Relaxed structures from a DFT study of the etch step (*Si)3Si(OH) + HCl(g) → (*Si)3SiCl + H2O(g) (HCl replacing OH) on Si(111), with one OH on each top Si atom

They can include metastable forms, forms that only their symmetry keeps from distorting, and reference structures, such as a clean host or a free molecule. Many lattices were held, and may come from another functional. Learned potentials proposed many of the starting structures, and made any amorphous part.

A slab (1 Cl, 19 H, 9 O and 54 Si atoms), relaxed in r2SCAN+rVV10 with the first 27 atoms held:
83
Lattice="11.531 0 0 -5.7655 9.9861 0 0 0 27.5" pbc="T T F"
H 1.922 1.11 6
H 5.765 1.11 6
H 9.609 1.11 6
H 0 4.439 6
H 3.843 4.439 6
H 7.687 4.439 6
H -1.922 7.767 6
H 1.922 7.767 6
H 5.765 7.767 6
Si 1.922 1.11 7.495
Si 5.765 1.11 7.495
Si 9.609 1.11 7.495
Si 0 4.438 7.495
Si 3.844 4.438 7.495
Si 7.687 4.438 7.495
Si -1.922 7.767 7.495
Si 1.922 7.767 7.495
Si 5.766 7.767 7.495
Si 0 0 8.28
Si 3.844 0 8.28
Si 7.687 0 8.28
Si -1.922 3.329 8.28
Si 1.922 3.329 8.28
Si 5.766 3.329 8.28
Si -3.844 6.657 8.28
Si 0 6.657 8.28
Si 3.844 6.657 8.28
Si 0.011 -0.001 10.625
Si 3.855 0.006 10.641
Si 7.693 0.005 10.622
Si 1.925 3.31 10.621
Si 5.761 3.33 10.638
Si 9.599 3.327 10.63
Si -3.844 6.661 10.63
Si -0.015 6.661 10.61
Si 3.857 6.659 10.625
Si 1.913 5.543 11.328
Si -0.006 2.218 11.403
Si 7.678 2.216 11.426
Si -1.925 5.548 11.411
Si 5.774 5.547 11.439
Si -3.832 8.878 11.421
Si 0.019 8.87 11.406
Si 3.85 8.881 11.396
Si 3.845 2.224 11.459
Si 1.858 5.528 13.645
Si 3.867 8.868 13.741
Si -0.024 2.196 13.751
Si 3.834 2.199 13.843
Si 7.657 2.205 13.782
Si -1.934 5.544 13.761
Si 5.793 5.55 13.811
Si 0.036 8.843 13.755
Si -3.812 8.862 13.775
Si 3.791 4.485 14.418
Si 9.581 1.088 14.538
Si -0.025 4.408 14.517
Si 1.977 7.7 14.489
Si 5.763 1.045 14.584
Si 1.88 1.084 14.562
Si 7.719 4.413 14.59
Si -1.879 7.753 14.557
Si 5.784 7.778 14.56
O 3.53 4.709 16.15
O 2.136 7.373 16.137
O 5.733 0.781 16.218
O 1.797 0.925 16.22
O 9.582 0.968 16.201
O 0.026 4.323 16.179
O 7.939 4.419 16.223
O -1.784 7.695 16.216
O 5.733 7.731 16.219
H 3.183 5.591 16.406
H -1.518 8.524 16.636
H 1.574 1.719 16.72
H 9.421 1.793 16.676
H -0.385 5.057 16.652
H 2.346 8.13 16.699
H 6.042 8.524 16.675
H 5.616 1.572 16.786
H 7.166 4.193 16.783
H 4.287 4.269 16.865
Cl 5.402 3.477 17.752

A slab (1 Cl, 19 H, 9 O and 54 Si atoms), relaxed in r2SCAN+rVV10 with the first 27 atoms held:
83
Lattice="11.531 0 0 -5.7655 9.9861 0 0 0 27.5" pbc="T T F"
H 1.922 1.11 6
H 5.765 1.11 6
H 9.609 1.11 6
H 0 4.439 6
H 3.843 4.439 6
H 7.687 4.439 6
H -1.922 7.767 6
H 1.922 7.767 6
H 5.765 7.767 6
Si 1.922 1.11 7.495
Si 5.765 1.11 7.495
Si 9.609 1.11 7.495
Si 0 4.438 7.495
Si 3.844 4.438 7.495
Si 7.687 4.438 7.495
Si -1.922 7.767 7.495
Si 1.922 7.767 7.495
Si 5.766 7.767 7.495
Si 0 0 8.28
Si 3.844 0 8.28
Si 7.687 0 8.28
Si -1.922 3.329 8.28
Si 1.922 3.329 8.28
Si 5.766 3.329 8.28
Si -3.844 6.657 8.28
Si 0 6.657 8.28
Si 3.844 6.657 8.28
Si 3.844 0 10.59
Si 7.702 0.005 10.624
Si 11.516 0.004 10.623
Si -1.922 3.329 10.629
Si 1.925 3.344 10.635
Si 5.765 3.343 10.637
Si 0.012 6.637 10.628
Si 7.677 6.637 10.628
Si 3.844 6.661 10.653
Si -3.842 8.873 11.325
Si -0.001 8.873 11.326
Si 0.006 2.222 11.405
Si 3.845 2.206 11.378
Si 7.684 2.223 11.411
Si -1.921 5.547 11.417
Si 1.933 5.552 11.486
Si 5.757 5.553 11.488
Si 3.844 8.879 11.459
Si -3.822 8.854 13.637
Si -0.025 8.853 13.639
Si 3.846 2.187 13.716
Si 0.007 2.199 13.754
Si 7.684 2.199 13.763
Si -1.923 5.524 13.773
Si 3.843 8.868 13.836
Si 1.918 5.556 13.884
Si 5.769 5.558 13.886
Si 1.93 1.049 14.479
Si 5.761 1.046 14.482
Si -1.924 7.758 14.483
Si 9.614 1.114 14.562
Si -0.012 4.396 14.569
Si 3.844 4.367 14.557
Si 7.699 4.398 14.575
Si 1.856 7.819 14.559
Si 5.83 7.821 14.562
O 1.921 0.773 16.137
O 5.77 0.765 16.139
O -1.925 7.736 16.15
O 9.622 1.098 16.225
O -0.077 4.211 16.227
O 7.76 4.231 16.234
O 1.563 7.993 16.203
O 6.13 8.007 16.204
H -4.972 8.846 16.433
H 1.124 8.825 16.438
H 9.665 1.967 16.643
Cl 3.837 3.792 16.588
H -1.939 8.606 16.569
H 1.973 1.565 16.687
H 5.757 1.556 16.693
H -0.042 5.022 16.747
H 7.702 5.048 16.743
O 3.855 6.762 16.904
H 3.073 7.33 16.985
H 4.622 7.349 16.99

A slab (1 Cl, 19 H, 9 O and 54 Si atoms), relaxed in r2SCAN+rVV10 with the first 27 atoms held:
83
Lattice="11.531 0 0 -5.7655 9.9861 0 0 0 27.5" pbc="T T F"
H 1.922 1.11 6
H 5.765 1.11 6
H 9.609 1.11 6
H 0 4.439 6
H 3.843 4.439 6
H 7.687 4.439 6
H -1.922 7.767 6
H 1.922 7.767 6
H 5.765 7.767 6
Si 1.922 1.11 7.495
Si 5.765 1.11 7.495
Si 9.609 1.11 7.495
Si 0 4.438 7.495
Si 3.844 4.438 7.495
Si 7.687 4.438 7.495
Si -1.922 7.767 7.495
Si 1.922 7.767 7.495
Si 5.766 7.767 7.495
Si 0 0 8.28
Si 3.844 0 8.28
Si 7.687 0 8.28
Si -1.922 3.329 8.28
Si 1.922 3.329 8.28
Si 5.766 3.329 8.28
Si -3.844 6.657 8.28
Si 0 6.657 8.28
Si 3.844 6.657 8.28
Si 0.005 0.007 10.625
Si 3.859 0.013 10.639
Si 7.689 0.004 10.63
Si 1.923 3.307 10.629
Si 5.76 3.325 10.64
Si 9.609 3.318 10.633
Si -3.84 6.654 10.616
Si -0.013 6.666 10.612
Si 3.851 6.663 10.618
Si 1.914 5.543 11.327
Si 0 2.216 11.445
Si 7.683 2.219 11.432
Si -1.923 5.541 11.396
Si 5.77 5.551 11.407
Si -3.833 8.875 11.376
Si 0.013 8.873 11.427
Si 3.849 8.88 11.402
Si 3.844 2.226 11.479
Si 1.868 5.529 13.644
Si -1.934 5.525 13.74
Si -3.816 8.857 13.708
Si -0.002 2.188 13.814
Si 7.671 2.197 13.793
Si 5.784 5.556 13.76
Si 0.02 8.854 13.788
Si 3.863 8.86 13.75
Si 3.834 2.208 13.872
Si 3.804 4.502 14.436
Si -0.014 4.422 14.526
Si -1.913 7.733 14.523
Si 1.961 7.7 14.496
Si 5.802 7.776 14.528
Si 1.91 1.039 14.586
Si 5.768 1.068 14.611
Si 9.589 1.074 14.562
Si 7.687 4.414 14.55
O 2.089 7.368 16.146
O 1.87 0.732 16.215
O 9.553 0.893 16.216
O 7.704 4.332 16.211
O 0.036 4.424 16.189
O 3.673 4.78 16.156
O -1.933 7.588 16.186
O 5.855 7.726 16.191
O 5.793 0.869 16.251
H 3.154 5.566 16.422
H -0.177 5.262 16.615
H 6.102 8.559 16.614
H 9.42 1.693 16.736
H 7.657 5.173 16.68
H 2.257 8.128 16.718
H -1.94 8.419 16.676
H 2.294 1.385 16.81
H 5.293 1.503 16.801
H 3.668 3.885 16.934
Cl 3.728 2.631 17.858

A slab (1 Cl, 19 H, 9 O and 54 Si atoms), relaxed in r2SCAN+rVV10 with the first 27 atoms held:
83
Lattice="11.531 0 0 -5.7655 9.9861 0 0 0 27.5" pbc="T T F"
H 1.922 1.11 6
H 5.765 1.11 6
H 9.609 1.11 6
H 0 4.439 6
H 3.843 4.439 6
H 7.687 4.439 6
H -1.922 7.767 6
H 1.922 7.767 6
H 5.765 7.767 6
Si 1.922 1.11 7.495
Si 5.765 1.11 7.495
Si 9.609 1.11 7.495
Si 0 4.438 7.495
Si 3.844 4.438 7.495
Si 7.687 4.438 7.495
Si -1.922 7.767 7.495
Si 1.922 7.767 7.495
Si 5.766 7.767 7.495
Si 0 0 8.28
Si 3.844 0 8.28
Si 7.687 0 8.28
Si -1.922 3.329 8.28
Si 1.922 3.329 8.28
Si 5.766 3.329 8.28
Si -3.844 6.657 8.28
Si 0 6.657 8.28
Si 3.844 6.657 8.28
Si 3.847 0.005 10.621
Si 7.689 0.011 10.634
Si 11.525 0.003 10.623
Si 1.933 3.328 10.641
Si 5.765 3.31 10.629
Si 9.604 3.321 10.636
Si 0.006 6.639 10.635
Si -3.823 6.659 10.605
Si 3.82 6.675 10.619
Si 5.762 5.56 11.295
Si 0.006 2.221 11.411
Si -1.922 5.537 11.427
Si -3.843 8.875 11.369
Si 0.001 8.866 11.378
Si 3.841 8.886 11.431
Si 3.847 2.211 11.455
Si 7.686 2.222 11.464
Si 1.932 5.54 11.461
Si 5.793 5.587 13.599
Si -0.006 8.845 13.709
Si -3.835 8.861 13.699
Si 0.02 2.201 13.76
Si 3.857 2.178 13.836
Si 7.681 2.209 13.844
Si -1.918 5.526 13.79
Si 1.935 5.543 13.847
Si 3.836 8.878 13.792
Si 3.942 4.45 14.44
Si 7.631 4.468 14.513
Si -1.929 7.753 14.518
Si 5.784 7.756 14.493
Si 1.912 1.048 14.561
Si 5.777 1.027 14.588
Si 9.641 1.107 14.576
Si 0.002 4.396 14.573
Si 1.901 7.779 14.569
O 5.877 7.536 16.142
O 5.793 0.737 16.218
O 1.837 0.775 16.19
O 9.722 0.99 16.231
O -0.054 4.231 16.23
O 4.322 4.568 16.161
O 7.313 4.586 16.167
O -1.963 7.654 16.181
O 1.794 7.749 16.225
H 5.276 4.746 16.329
H 7.586 5.425 16.565
H 1.538 8.582 16.643
H 10.072 1.755 16.702
H 0.019 5.04 16.749
H 5.905 8.343 16.671
H -2.006 8.496 16.65
H 5.28 1.327 16.81
H 2.324 1.389 16.781
H 4.034 3.719 16.87
Cl 3.773 2.47 17.858

A slab (1 Cl, 19 H, 9 O and 54 Si atoms), relaxed in r2SCAN+rVV10 with the first 27 atoms held:
83
Lattice="11.531 0 0 -5.7655 9.9861 0 0 0 27.5" pbc="T T F"
H 1.922 1.11 6
H 5.765 1.11 6
H 9.609 1.11 6
H 0 4.439 6
H 3.843 4.439 6
H 7.687 4.439 6
H -1.922 7.767 6
H 1.922 7.767 6
H 5.765 7.767 6
Si 1.922 1.11 7.495
Si 5.765 1.11 7.495
Si 9.609 1.11 7.495
Si 0 4.438 7.495
Si 3.844 4.438 7.495
Si 7.687 4.438 7.495
Si -1.922 7.767 7.495
Si 1.922 7.767 7.495
Si 5.766 7.767 7.495
Si 0 0 8.28
Si 3.844 0 8.28
Si 7.687 0 8.28
Si -1.922 3.329 8.28
Si 1.922 3.329 8.28
Si 5.766 3.329 8.28
Si -3.844 6.657 8.28
Si 0 6.657 8.28
Si 3.844 6.657 8.28
Si 3.851 0.008 10.638
Si 7.69 0.005 10.621
Si 1.929 3.314 10.618
Si 5.76 3.335 10.64
Si 9.599 3.334 10.631
Si -3.839 6.655 10.635
Si -0.013 6.656 10.616
Si 3.856 6.658 10.623
Si -5.759 9.982 10.619
Si 1.919 5.543 11.339
Si -0.005 2.217 11.377
Si 7.679 2.218 11.421
Si -1.92 5.548 11.445
Si 5.773 5.552 11.444
Si -3.836 8.876 11.41
Si 0.013 8.87 11.399
Si 3.846 8.88 11.394
Si 3.846 2.224 11.459
Si -0.017 2.204 13.712
Si 1.887 5.537 13.658
Si 0.02 8.854 13.747
Si 3.842 8.883 13.74
Si 3.841 2.222 13.84
Si 7.66 2.2 13.777
Si -1.922 5.539 13.816
Si 5.772 5.564 13.815
Si -3.824 8.878 13.76
Si 1.892 1.112 14.541
Si 9.6 1.11 14.53
Si 0.012 4.403 14.523
Si 3.795 4.486 14.5
Si 1.951 7.721 14.497
Si 5.768 7.812 14.544
Si 5.757 1.053 14.582
Si 7.688 4.403 14.571
Si -1.899 7.771 14.553
O 5.743 0.772 16.215
O 9.662 1.051 16.196
O 1.866 1.161 16.211
O 7.728 4.195 16.224
O 0.057 4.379 16.189
O 3.598 4.615 16.184
O 2.132 7.544 16.161
O -1.844 7.766 16.219
O 5.793 7.958 16.21
H 3.158 5.433 16.467
H 1.195 0.601 16.622
H 0.648 3.718 16.57
H 4.931 8.084 16.625
H -1.755 8.639 16.624
H 9.28 1.811 16.651
H 1.355 7.727 16.702
H 5.568 1.512 16.825
H 7.821 4.982 16.772
H 4.334 3.782 17.347
Cl 4.943 3.051 18.286

A slab (1 Cl, 19 H, 9 O and 54 Si atoms), relaxed in r2SCAN+rVV10 with the first 27 atoms held:
83
Lattice="11.531 0 0 -5.7655 9.9861 0 0 0 27.5" pbc="T T F"
H 1.922 1.11 6
H 5.765 1.11 6
H 9.609 1.11 6
H 0 4.439 6
H 3.843 4.439 6
H 7.687 4.439 6
H -1.922 7.767 6
H 1.922 7.767 6
H 5.765 7.767 6
Si 1.922 1.11 7.495
Si 5.765 1.11 7.495
Si 9.609 1.11 7.495
Si 0 4.438 7.495
Si 3.844 4.438 7.495
Si 7.687 4.438 7.495
Si -1.922 7.767 7.495
Si 1.922 7.767 7.495
Si 5.766 7.767 7.495
Si 0 0 8.28
Si 3.844 0 8.28
Si 7.687 0 8.28
Si -1.922 3.329 8.28
Si 1.922 3.329 8.28
Si 5.766 3.329 8.28
Si -3.844 6.657 8.28
Si 0 6.657 8.28
Si 3.844 6.657 8.28
Si 0.004 0.005 10.624
Si 3.857 0.012 10.638
Si 7.689 0.003 10.628
Si 1.922 3.309 10.629
Si 5.76 3.325 10.639
Si 9.607 3.319 10.633
Si -3.842 6.656 10.617
Si -0.015 6.663 10.613
Si 3.849 6.662 10.618
Si 1.913 5.544 11.334
Si -0.002 2.215 11.439
Si 7.682 2.217 11.434
Si -1.926 5.541 11.4
Si 5.768 5.551 11.404
Si -3.834 8.876 11.38
Si 0.012 8.872 11.42
Si 3.849 8.879 11.402
Si 3.844 2.226 11.476
Si -1.936 5.525 13.746
Si 1.87 5.526 13.652
Si -3.816 8.858 13.713
Si -0.005 2.187 13.805
Si 7.669 2.195 13.795
Si 5.779 5.554 13.755
Si 0.021 8.851 13.776
Si 3.862 8.857 13.751
Si 3.834 2.208 13.869
Si 3.805 4.499 14.448
Si -0.016 4.418 14.525
Si 7.681 4.415 14.549
Si -1.909 7.735 14.522
Si 1.959 7.701 14.498
Si 5.802 7.771 14.527
Si 1.906 1.044 14.583
Si 5.764 1.061 14.604
Si 9.591 1.071 14.558
O 1.857 0.755 16.215
O 5.776 0.843 16.244
O 9.568 0.893 16.214
O 7.686 4.341 16.211
O 0.031 4.407 16.189
O 3.686 4.752 16.165
O 2.077 7.39 16.151
O -1.909 7.603 16.187
O 5.856 7.713 16.191
H 3.194 5.549 16.443
H -0.161 5.249 16.618
H 6.097 8.547 16.616
H 9.478 1.701 16.732
H 7.605 5.184 16.673
H 2.235 8.161 16.71
H -1.862 8.439 16.666
H 2.283 1.405 16.809
H 5.305 1.491 16.801
H 3.687 3.829 16.975
Cl 3.737 2.624 17.895

A slab (1 Cl, 17 H, 8 O and 54 Si atoms), relaxed in r2SCAN+rVV10 with the first 27 atoms held:
80
Lattice="11.531 0 0 -5.7655 9.9861 0 0 0 27.5" pbc="T T F"
H 1.922 1.11 6
H 5.765 1.11 6
H 9.609 1.11 6
H 0 4.439 6
H 3.843 4.439 6
H 7.687 4.439 6
H -1.922 7.767 6
H 1.922 7.767 6
H 5.765 7.767 6
Si 1.922 1.11 7.495
Si 5.765 1.11 7.495
Si 9.609 1.11 7.495
Si 0 4.438 7.495
Si 3.844 4.438 7.495
Si 7.687 4.438 7.495
Si -1.922 7.767 7.495
Si 1.922 7.767 7.495
Si 5.766 7.767 7.495
Si 0 0 8.28
Si 3.844 0 8.28
Si 7.687 0 8.28
Si -1.922 3.329 8.28
Si 1.922 3.329 8.28
Si 5.766 3.329 8.28
Si -3.844 6.657 8.28
Si 0 6.657 8.28
Si 3.844 6.657 8.28
Si 7.693 0 10.626
Si 11.529 0 10.625
Si -1.922 3.333 10.627
Si 1.922 3.33 10.627
Si 5.766 3.331 10.627
Si -3.841 6.655 10.629
Si 0 6.654 10.629
Si 3.845 6.66 10.631
Si -1.921 9.983 10.618
Si 0 2.22 11.404
Si 3.845 2.213 11.397
Si 7.688 2.219 11.406
Si -1.92 5.548 11.425
Si 1.925 5.548 11.419
Si 5.767 5.549 11.42
Si -3.842 8.877 11.397
Si 0.003 8.877 11.396
Si 3.847 8.877 11.424
Si 3.846 2.181 13.744
Si -3.834 8.853 13.741
Si 0.004 8.853 13.74
Si 0 2.194 13.753
Si 7.69 2.194 13.754
Si -1.919 5.525 13.785
Si 1.915 5.536 13.777
Si 5.78 5.537 13.78
Si 3.851 8.853 13.783
Si 1.919 1.075 14.526
Si 5.772 1.074 14.527
Si 9.611 1.085 14.54
Si 0.006 4.397 14.548
Si 3.848 4.403 14.478
Si -1.913 7.748 14.536
Si 7.689 4.396 14.55
Si 1.918 7.752 14.552
Si 5.787 7.754 14.556
O 1.908 0.941 16.191
O 5.769 0.942 16.192
O 9.608 0.997 16.207
O 0.022 4.248 16.21
O 7.669 4.247 16.212
O -1.909 7.671 16.201
O 1.857 7.659 16.211
O 5.856 7.67 16.215
Cl 3.849 4.278 16.58
H 1.877 1.776 16.673
H 5.8 1.778 16.673
H 9.61 1.845 16.666
H 0.135 5.069 16.703
H 7.543 5.068 16.704
H -1.855 8.521 16.655
H 1.889 8.5 16.682
H 5.963 8.514 16.67

A slab (1 Cl, 17 H, 8 O and 54 Si atoms), relaxed in r2SCAN+rVV10 with the first 27 atoms held:
80
Lattice="11.531 0 0 -5.7655 9.9861 0 0 0 27.5" pbc="T T F"
H 1.922 1.11 6
H 5.765 1.11 6
H 9.609 1.11 6
H 0 4.439 6
H 3.843 4.439 6
H 7.687 4.439 6
H -1.922 7.767 6
H 1.922 7.767 6
H 5.765 7.767 6
Si 1.922 1.11 7.495
Si 5.765 1.11 7.495
Si 9.609 1.11 7.495
Si 0 4.438 7.495
Si 3.844 4.438 7.495
Si 7.687 4.438 7.495
Si -1.922 7.767 7.495
Si 1.922 7.767 7.495
Si 5.766 7.767 7.495
Si 0 0 8.28
Si 3.844 0 8.28
Si 7.687 0 8.28
Si -1.922 3.329 8.28
Si 1.922 3.329 8.28
Si 5.766 3.329 8.28
Si -3.844 6.657 8.28
Si 0 6.657 8.28
Si 3.844 6.657 8.28
Si 7.687 0.001 10.628
Si -1.924 3.331 10.626
Si 1.924 3.327 10.62
Si 5.767 3.332 10.629
Si -3.842 6.657 10.629
Si -0.001 6.658 10.629
Si 3.845 6.659 10.628
Si -5.764 9.985 10.624
Si -1.916 9.98 10.626
Si 0.001 2.221 11.393
Si 3.844 2.214 11.398
Si 7.688 2.219 11.413
Si -1.921 5.547 11.419
Si 1.923 5.544 11.4
Si 5.767 5.552 11.421
Si -3.84 8.876 11.408
Si 0.006 8.875 11.425
Si 3.844 8.879 11.411
Si 0 2.199 13.735
Si 3.842 2.184 13.746
Si 1.912 5.543 13.749
Si 7.688 2.196 13.766
Si -1.92 5.526 13.776
Si 5.779 5.544 13.783
Si -3.83 8.855 13.758
Si 0.01 8.861 13.784
Si 3.847 8.868 13.763
Si 1.91 1.084 14.527
Si 9.619 1.094 14.54
Si 0.009 4.4 14.532
Si 3.838 4.413 14.461
Si 5.771 7.767 14.547
Si 5.764 1.093 14.554
Si 7.691 4.402 14.551
Si -1.909 7.74 14.551
Si 1.936 7.752 14.556
O 1.871 0.962 16.191
O 5.719 1.011 16.214
O 9.667 1.007 16.202
O 0.026 4.246 16.195
O 7.68 4.255 16.213
O -1.904 7.628 16.214
O 1.872 7.717 16.218
O 5.759 7.72 16.216
Cl 3.816 4.349 16.571
H 5.959 8.562 16.644
H 1.79 1.797 16.667
H 5.788 1.852 16.68
H 9.649 1.853 16.664
H 0.096 5.071 16.69
H 7.605 5.08 16.708
H 2.719 7.664 16.674
H -1.704 8.444 16.688

A slab (1 Cl, 17 H, 8 O and 54 Si atoms), relaxed in r2SCAN+rVV10 with the first 27 atoms held:
80
Lattice="11.531 0 0 -5.7655 9.9861 0 0 0 27.5" pbc="T T F"
H 1.922 1.11 6
H 5.765 1.11 6
H 9.609 1.11 6
H 0 4.439 6
H 3.843 4.439 6
H 7.687 4.439 6
H -1.922 7.767 6
H 1.922 7.767 6
H 5.765 7.767 6
Si 1.922 1.11 7.495
Si 5.765 1.11 7.495
Si 9.609 1.11 7.495
Si 0 4.438 7.495
Si 3.844 4.438 7.495
Si 7.687 4.438 7.495
Si -1.922 7.767 7.495
Si 1.922 7.767 7.495
Si 5.766 7.767 7.495
Si 0 0 8.28
Si 3.844 0 8.28
Si 7.687 0 8.28
Si -1.922 3.329 8.28
Si 1.922 3.329 8.28
Si 5.766 3.329 8.28
Si -3.844 6.657 8.28
Si 0 6.657 8.28
Si 3.844 6.657 8.28
Si 7.686 -0.001 10.628
Si 11.53 0 10.623
Si 1.925 3.33 10.625
Si 5.771 3.333 10.63
Si 9.603 3.328 10.629
Si -0.002 6.648 10.627
Si -3.837 6.658 10.63
Si 3.847 6.66 10.629
Si -1.92 9.985 10.618
Si 0 2.22 11.394
Si 3.849 2.216 11.395
Si 7.686 2.214 11.426
Si -1.921 5.541 11.429
Si 1.927 5.548 11.414
Si 5.771 5.554 11.418
Si -3.842 8.882 11.401
Si -0.002 8.869 11.395
Si 3.844 8.877 11.415
Si -0.002 2.2 13.737
Si 3.852 2.199 13.741
Si -3.837 8.877 13.747
Si -0.001 8.868 13.738
Si 7.691 2.214 13.787
Si -1.908 5.541 13.79
Si 1.92 5.543 13.77
Si 5.789 5.561 13.777
Si 3.838 8.859 13.769
Si 1.922 1.106 14.525
Si 5.771 1.092 14.538
Si 9.618 1.086 14.538
Si 0.015 4.397 14.541
Si 3.861 4.424 14.474
Si -1.916 7.774 14.538
Si 1.908 7.756 14.546
Si 7.701 4.436 14.564
Si 5.777 7.781 14.551
O 1.925 1.047 16.193
O 9.664 0.955 16.202
O 5.829 1.082 16.205
O 0.066 4.218 16.202
O 7.771 4.489 16.228
O 1.85 7.655 16.205
O 5.842 7.745 16.214
O -1.841 7.859 16.202
H 5.029 0.763 16.641
H 1.744 1.891 16.626
Cl 3.896 4.348 16.578
H 9.661 1.789 16.688
H 6.949 4.277 16.687
H 0.22 5.026 16.706
H -2.625 7.541 16.666
H 1.74 8.49 16.676
H 5.641 8.58 16.653

A slab (1 Cl, 17 H, 8 O and 54 Si atoms), relaxed in r2SCAN+rVV10 with the first 27 atoms held:
80
Lattice="11.531 0 0 -5.7655 9.9861 0 0 0 27.5" pbc="T T F"
H 1.922 1.11 6
H 5.765 1.11 6
H 9.609 1.11 6
H 0 4.439 6
H 3.844 4.439 6
H 7.687 4.439 6
H -1.922 7.768 6
H 1.922 7.768 6
H 5.765 7.768 6
Si 1.922 1.11 7.495
Si 5.766 1.11 7.495
Si 9.609 1.11 7.495
Si 0 4.438 7.495
Si 3.844 4.438 7.495
Si 7.687 4.438 7.495
Si -1.922 7.767 7.495
Si 1.922 7.767 7.495
Si 5.766 7.767 7.495
Si 0 0 8.28
Si 3.844 0 8.28
Si 7.687 0 8.28
Si -1.922 3.329 8.28
Si 1.922 3.329 8.28
Si 5.766 3.329 8.28
Si -3.844 6.658 8.28
Si 0 6.658 8.28
Si 3.844 6.658 8.28
Si 7.691 -0.001 10.627
Si 11.529 0 10.625
Si -1.921 3.332 10.628
Si 1.923 3.33 10.627
Si 5.767 3.331 10.628
Si -3.843 6.655 10.629
Si 0 6.655 10.629
Si 3.845 6.659 10.631
Si -1.921 9.982 10.618
Si 0.001 2.219 11.406
Si 3.845 2.212 11.396
Si 7.689 2.218 11.407
Si -1.921 5.547 11.422
Si 1.924 5.548 11.419
Si 5.767 5.548 11.422
Si -3.843 8.877 11.4
Si 0.001 8.877 11.399
Si 3.846 8.876 11.422
Si 3.846 2.18 13.742
Si -3.837 8.852 13.745
Si 0 8.852 13.745
Si 0 2.192 13.757
Si 7.691 2.192 13.757
Si -1.92 5.524 13.78
Si 1.914 5.534 13.779
Si 5.78 5.536 13.783
Si 3.847 8.85 13.779
Si 1.922 1.075 14.528
Si 5.771 1.074 14.529
Si 9.611 1.081 14.541
Si 0.003 4.396 14.549
Si 3.848 4.4 14.479
Si -1.918 7.744 14.537
Si 7.692 4.396 14.551
Si 1.915 7.749 14.553
Si 5.78 7.753 14.556
O 1.92 0.944 16.193
O 5.768 0.947 16.195
O 9.61 0.985 16.207
O 7.68 4.25 16.213
O 0.015 4.255 16.212
O -1.918 7.655 16.202
O 1.858 7.659 16.213
O 5.84 7.672 16.216
Cl 3.845 4.271 16.582
H 1.909 1.781 16.673
H 5.781 1.785 16.673
H 9.605 1.832 16.669
H 0.122 5.08 16.701
H 7.583 5.074 16.705
H -1.907 8.502 16.662
H 1.864 8.503 16.68
H 5.886 8.519 16.674

A slab (1 Cl, 17 H, 8 O and 54 Si atoms), relaxed in r2SCAN+rVV10 with the first 27 atoms held:
80
Lattice="11.531 0 0 -5.7655 9.9861 0 0 0 27.5" pbc="T T F"
H 1.922 1.11 6
H 5.765 1.11 6
H 9.609 1.11 6
H 0 4.439 6
H 3.843 4.439 6
H 7.687 4.439 6
H -1.922 7.767 6
H 1.922 7.767 6
H 5.765 7.767 6
Si 1.922 1.11 7.495
Si 5.765 1.11 7.495
Si 9.609 1.11 7.495
Si 0 4.438 7.495
Si 3.844 4.438 7.495
Si 7.687 4.438 7.495
Si -1.922 7.767 7.495
Si 1.922 7.767 7.495
Si 5.766 7.767 7.495
Si 0 0 8.28
Si 3.844 0 8.28
Si 7.687 0 8.28
Si -1.922 3.329 8.28
Si 1.922 3.329 8.28
Si 5.766 3.329 8.28
Si -3.844 6.657 8.28
Si 0 6.657 8.28
Si 3.844 6.657 8.28
Si 7.692 -0.001 10.626
Si 11.526 0 10.626
Si -1.922 3.333 10.628
Si 1.923 3.33 10.627
Si 5.765 3.331 10.628
Si -3.842 6.654 10.628
Si 0 6.654 10.628
Si 3.845 6.662 10.632
Si -1.921 9.983 10.617
Si 0.001 2.219 11.405
Si 3.845 2.211 11.399
Si 7.688 2.219 11.406
Si -1.921 5.548 11.425
Si 1.926 5.549 11.417
Si 5.766 5.55 11.42
Si -3.844 8.877 11.395
Si 0.001 8.876 11.394
Si 3.844 8.877 11.43
Si 3.846 2.18 13.747
Si -3.837 8.853 13.737
Si -0.002 8.853 13.737
Si 0.001 2.194 13.754
Si 7.69 2.194 13.754
Si -1.92 5.527 13.785
Si 1.914 5.536 13.775
Si 5.78 5.537 13.779
Si 3.847 8.854 13.791
Si 1.919 1.072 14.526
Si 5.773 1.072 14.527
Si 9.612 1.089 14.544
Si 0.005 4.398 14.548
Si 3.847 4.404 14.477
Si -1.918 7.75 14.538
Si 7.69 4.397 14.55
Si 1.911 7.751 14.553
Si 5.785 7.753 14.555
O 1.912 0.93 16.191
O 5.776 0.93 16.191
O 9.611 1.008 16.21
O 7.671 4.248 16.212
O 0.026 4.253 16.211
O -1.917 7.677 16.203
O 1.838 7.654 16.212
O 5.859 7.664 16.215
Cl 3.847 4.293 16.58
H 1.88 1.762 16.678
H 5.814 1.762 16.679
H 9.614 1.858 16.666
H 0.161 5.073 16.702
H 7.551 5.068 16.706
H -1.896 8.529 16.654
H 1.803 8.497 16.678
H 5.947 8.509 16.672
